Relaxed surfaces of PdH (F-43m)

Miller indices refer to the conventional cell with roughly a = 4.2 Å. A slab's termination, or an adsorbate's site, needn't be the most stable one. Unless it was free, the lattice is the bulk crystal's, which may come from another functional.

A (111) slab (6 H and 6 Pd atoms), relaxed in r2SCAN with the first 4 atoms held:
12
Lattice="2.9744 0 0 -1.4872 2.5759 0 0 0 27.0302" pbc="T T F"
H 0 1.717 11.997
Pd 1.487 0.859 12.604
H 1.487 0.859 14.426
Pd 0 0 15.033
H 1.487 0.859 7.201
Pd 0 0 7.768
H 0 0 9.581
Pd 0 1.717 10.182
H 0 0 16.864
Pd 0 1.717 17.435
Pd 1.487 0.859 19.707
H 0 1.717 20.248

A (221) slab (15 H and 15 Pd atoms), relaxed in r2SCAN with the first 12 atoms held:
30
Lattice="2.9744 0 0 0 8.9233 0 0 0 24.4457" pbc="T T F"
Pd 0 0.991 10.295
H 0 4.462 10.645
Pd 1.487 3.47 10.996
H 1.487 6.94 11.346
Pd 0 5.949 11.697
H 0 0.496 12.048
Pd 1.487 8.428 12.398
H 1.487 2.974 12.749
Pd 0 1.983 13.099
H 0 5.453 13.45
Pd 1.487 4.462 13.8
H 1.487 7.932 14.151
H 1.487 1.061 7.181
Pd 0 0.191 7.634
H 0 3.517 7.835
Pd 1.487 2.574 8.208
H 1.487 5.918 8.503
Pd 0 4.968 8.893
H 0 8.354 9.231
Pd 1.487 7.389 9.542
H 1.487 1.991 9.96
Pd 0 6.943 14.447
H 0 1.538 14.925
Pd 1.487 0.558 15.219
Pd 0 3.105 15.803
Pd 1.487 5.432 16.466
H 1.487 3.644 16.65
H 1.487 8.788 16.897
Pd 0 7.78 16.982
H 0 6.01 17.312

A (110) slab (22 H and 22 Pd atoms), relaxed in r2SCAN with the first 24 atoms held:
44
Lattice="2.9744 0 0 0 8.413 0 0 0 30.6394" pbc="T T F"
Pd 1.487 2.103 11.602
H 0 3.155 11.602
Pd 1.487 6.31 11.602
H 0 7.361 11.602
Pd 0 0 13.089
H 1.487 1.052 13.089
Pd 0 4.206 13.089
H 1.487 5.258 13.089
Pd 1.487 2.103 14.576
H 0 3.155 14.576
Pd 1.487 6.31 14.576
H 0 7.361 14.576
Pd 0 0 16.063
H 1.487 1.052 16.063
Pd 0 4.206 16.063
H 1.487 5.258 16.063
Pd 1.487 2.103 17.551
H 0 3.155 17.551
Pd 1.487 6.31 17.551
H 0 7.361 17.551
Pd 0 0 19.038
H 1.487 1.052 19.038
Pd 0 4.206 19.038
H 1.487 5.258 19.038
H 1.487 1.037 7.236
Pd 0 0.058 7.476
H 0 6.679 7.702
H 0 3.158 8.632
Pd 1.487 2.156 8.689
Pd 1.487 6.419 8.69
H 1.487 1.006 10.149
Pd 0 4.225 10.078
H 1.487 5.243 10.064
Pd 0 8.407 10.16
Pd 1.487 2.099 20.479
H 0 3.109 20.49
Pd 1.487 6.329 20.563
H 0 7.349 20.573
Pd 0 0.109 21.948
Pd 0 4.261 21.95
H 1.487 5.263 22.01
H 1.487 0.371 22.933
Pd 1.487 2.163 23.164
H 0 3.142 23.403

A (331) slab (15 H and 15 Pd atoms), relaxed in r2SCAN with the first 10 atoms held:
30
Lattice="2.9744 0 0 1.4872 6.4826 0 0 0 28.0317" pbc="T T F"
H 0 0 11.965
Pd 2.974 5.459 12.206
H 1.487 2.388 12.93
Pd 2.974 1.365 13.171
H 2.974 4.777 13.895
Pd 1.487 3.753 14.137
H 2.974 0.682 14.86
Pd 2.974 6.141 15.102
H 1.487 3.071 15.825
Pd 2.974 2.047 16.067
H 1.493 1.072 7.165
Pd 2.979 0.167 7.544
H 2.98 3.443 8.082
Pd 1.492 2.465 8.355
H 1.494 5.765 9.07
Pd 2.979 4.773 9.284
H 1.492 1.721 10.045
Pd 2.978 0.694 10.303
H 2.978 4.087 11
Pd 1.489 3.077 11.244
H 2.976 5.477 16.798
Pd 1.488 4.435 17.025
H 2.974 1.34 17.754
Pd 1.487 0.344 17.969
H 1.488 3.764 18.759
Pd 2.975 2.78 18.961
Pd 1.487 5.205 19.844
Pd 1.488 0.975 20.586
H 2.977 1.971 20.605
H 2.975 5.664 20.755

A (221) slab (30 H and 30 Pd atoms), relaxed in r2SCAN with the first 22 atoms held:
60
Lattice="2.9744 0 0 0 17.8466 0 0 0 24.7962" pbc="T T F"
H 0 4.462 10.645
H 0 13.385 10.645
Pd 1.487 3.47 10.996
Pd 1.487 12.393 10.996
H 1.487 6.94 11.346
H 1.487 15.864 11.346
Pd 0 5.949 11.697
Pd 0 14.872 11.697
H 0 0.496 12.048
H 0 9.419 12.048
Pd 1.487 8.428 12.398
Pd 1.487 17.351 12.398
H 1.487 2.974 12.749
H 1.487 11.898 12.749
Pd 0 1.983 13.099
Pd 0 10.906 13.099
H 0 5.453 13.45
H 0 14.376 13.45
Pd 1.487 4.462 13.8
Pd 1.487 13.385 13.8
H 1.487 7.932 14.151
H 1.487 16.855 14.151
H 1.487 1.061 7.181
Pd 0 0.194 7.649
Pd 0 9.194 7.661
H 0 3.517 7.85
H 0 12.381 7.85
Pd 1.487 2.573 8.217
Pd 1.487 11.46 8.234
H 1.487 5.927 8.54
H 1.487 14.826 8.505
Pd 0 4.969 8.903
Pd 0 13.875 8.885
H 0 8.37 9.125
H 0 17.268 9.237
Pd 1.487 16.3 9.536
Pd 1.487 7.405 9.551
H 1.487 10.9 9.94
H 1.487 1.984 9.97
Pd 0 0.985 10.318
Pd 0 9.915 10.319
Pd 0 6.941 14.449
Pd 0 15.862 14.478
H 0 1.569 14.926
H 0 10.411 14.884
Pd 1.487 0.582 15.187
Pd 1.487 9.459 15.235
H 1.487 12.843 15.554
Pd 0 3.122 15.808
Pd 0 11.938 15.885
Pd 1.487 5.445 16.469
H 1.487 3.663 16.654
Pd 1.487 14.321 16.742
H 1.487 8.792 16.925
H 1.487 17.795 16.877
Pd 0 7.783 16.994
H 0 13.26 17.047
Pd 0 16.801 16.977
H 0 6.01 17.321
H 0 15.158 17.474

A (211) slab (15 H and 15 Pd atoms), relaxed in r2SCAN with the first 12 atoms held:
30
Lattice="2.9744 0 0 0 7.2859 0 0 0 27.1597" pbc="T T F"
H 0 3.036 11.433
Pd 0 4.857 11.433
H 1.487 0.607 12.292
Pd 1.487 2.429 12.292
Pd 0 0 13.151
H 0 5.464 13.151
H 1.487 3.036 14.009
Pd 1.487 4.857 14.009
H 0 0.607 14.868
Pd 0 2.429 14.868
Pd 1.487 0 15.726
H 1.487 5.464 15.726
H 1.487 0.032 7.364
H 0 5.263 8.011
Pd 0 7.04 8.167
H 1.487 2.93 8.816
Pd 1.487 4.714 8.877
Pd 0 2.39 9.688
H 0 0.628 9.771
H 1.487 5.455 10.556
Pd 1.487 7.268 10.607
H 0 3.116 16.554
Pd 0 4.904 16.612
Pd 1.487 2.425 17.336
H 1.487 0.646 17.535
Pd 0 0 18.299
Pd 1.487 4.914 19.039
H 0 5.851 19.369
Pd 0 2.59 19.624
H 1.487 3.387 20.117

A (311) slab (24 H and 24 Pd atoms), relaxed in r2SCAN with the first 20 atoms held:
48
Lattice="5.1519 0 0 1.7173 5.6956 0 0 0 29.4996" pbc="T T F"
Pd 3.435 0.518 11.896
Pd 4.293 3.366 11.896
H 1.717 1.036 12.213
H 2.576 3.883 12.213
Pd 1.717 2.589 13.164
Pd 2.576 5.437 13.164
H 4.293 0.259 13.482
H 5.152 3.107 13.482
Pd 4.293 1.812 14.433
Pd 5.152 4.66 14.433
H 2.576 2.33 14.75
H 3.435 5.178 14.75
Pd 1.717 1.036 15.701
Pd 2.576 3.883 15.701
H 5.152 1.553 16.018
H 6.011 4.401 16.018
Pd 4.293 0.259 16.969
Pd 5.152 3.107 16.969
H 2.576 0.777 17.286
H 3.435 3.624 17.286
H 0.544 1.395 7.464
Pd 5.056 0.015 8.235
Pd 5.909 2.896 8.232
H 3.368 0.504 8.373
H 4.216 3.424 8.364
Pd 3.396 2.084 9.305
Pd 4.235 4.939 9.339
H 1.75 2.583 9.666
H 2.55 5.435 9.713
Pd 0.856 1.305 10.657
Pd 1.703 4.136 10.651
H 4.272 1.818 10.939
H 5.146 4.661 10.921
Pd 2.577 2.328 18.244
Pd 3.441 5.175 18.258
H 1.729 5.683 18.546
H 6.01 2.856 18.56
Pd 5.162 1.552 19.463
Pd 5.982 4.407 19.472
H 3.494 2.071 19.844
H 4.305 4.895 19.945
Pd 2.578 0.799 20.824
Pd 3.428 3.603 20.783
Pd 6.008 2.855 21.749
Pd 1.773 5.664 21.725
H 3.656 0.496 22.105
H 1.293 1.218 22.126
H 2.179 3.931 22.108

A (210) slab (30 H and 30 Pd atoms), relaxed in r2SCAN with the first 26 atoms held:
60
Lattice="5.1519 0 0 -1.7173 7.68 0 0 0 28.389" pbc="T T F"
H 2.576 2.304 11.373
H -0.859 6.144 11.373
Pd 0.859 1.92 11.843
Pd 2.576 5.76 11.843
H 0 3.456 12.313
H 1.717 7.296 12.313
Pd 3.435 3.072 12.784
Pd 0 6.912 12.784
H 0.859 0.768 13.254
H 2.576 4.608 13.254
Pd 4.293 0.384 13.724
Pd 0.859 4.224 13.724
H 3.435 1.92 14.194
H 0 5.76 14.194
Pd 1.717 1.536 14.665
Pd 3.435 5.376 14.665
H 0.859 3.072 15.135
H 2.576 6.912 15.135
Pd 4.293 2.688 15.605
Pd 0.859 6.528 15.605
H 1.717 0.384 16.076
H 3.435 4.224 16.076
Pd 0 0 16.546
Pd 1.717 3.84 16.546
H 4.293 1.536 17.016
H 0.859 5.376 17.016
H -0.442 6.554 7.242
Pd 0.045 0.043 7.502
H 4.274 1.593 7.642
H 2.83 6.066 7.628
Pd 2.598 1.172 8.179
Pd -0.872 5.214 8.234
H 1.695 2.673 8.491
Pd 0.02 2.378 9.014
Pd 1.703 6.158 9.053
H 4.273 3.872 9.434
H 0.848 7.661 9.505
Pd 2.558 3.459 9.904
Pd -0.855 7.321 10.031
H 0.013 1.159 10.436
H 1.71 4.968 10.399
Pd 3.448 0.783 10.925
Pd 0.007 4.602 10.906
Pd 2.564 1.195 17.464
Pd -0.867 4.973 17.491
H 3.421 6.516 17.937
H 1.672 2.687 17.981
Pd 1.738 6.108 18.368
Pd -0.008 2.318 18.478
H 0.927 7.673 18.81
H 4.264 3.816 18.987
Pd -0.786 7.367 19.333
Pd 2.54 3.458 19.42
H 0.05 1.132 19.885
Pd 3.513 0.708 20.179
Pd 0.08 4.762 20.185
H 2.815 2.202 20.511
H 1.675 4.341 20.83
H -0.804 6.24 20.763
Pd 2.632 5.823 20.867

A (211) slab (15 H and 15 Pd atoms), relaxed in r2SCAN with the first 10 atoms held:
30
Lattice="2.9744 0 0 0 7.2859 0 0 0 26.301" pbc="T T F"
H 1.487 0.607 11.433
Pd 1.487 2.429 11.433
Pd 0 0 12.292
H 0 5.464 12.292
H 1.487 3.036 13.151
Pd 1.487 4.857 13.151
H 0 0.607 14.009
Pd 0 2.429 14.009
Pd 1.487 0 14.868
H 1.487 5.464 14.868
H 0 5.332 7.184
Pd 0 7.078 7.294
H 1.487 2.944 7.962
Pd 1.487 4.739 8.036
H 0 0.573 8.835
Pd 0 2.387 8.821
H 1.487 5.448 9.735
Pd 1.487 7.266 9.749
H 0 3.015 10.558
Pd 0 4.832 10.583
H 0 3.031 15.714
Pd 0 4.876 15.733
Pd 1.487 2.43 16.544
H 1.487 0.655 16.608
Pd 0 7.275 17.446
H 0 5.479 17.563
Pd 1.487 4.777 18.236
Pd 0 2.479 18.866
H 0 0.787 18.952
H 1.487 3.36 19.374
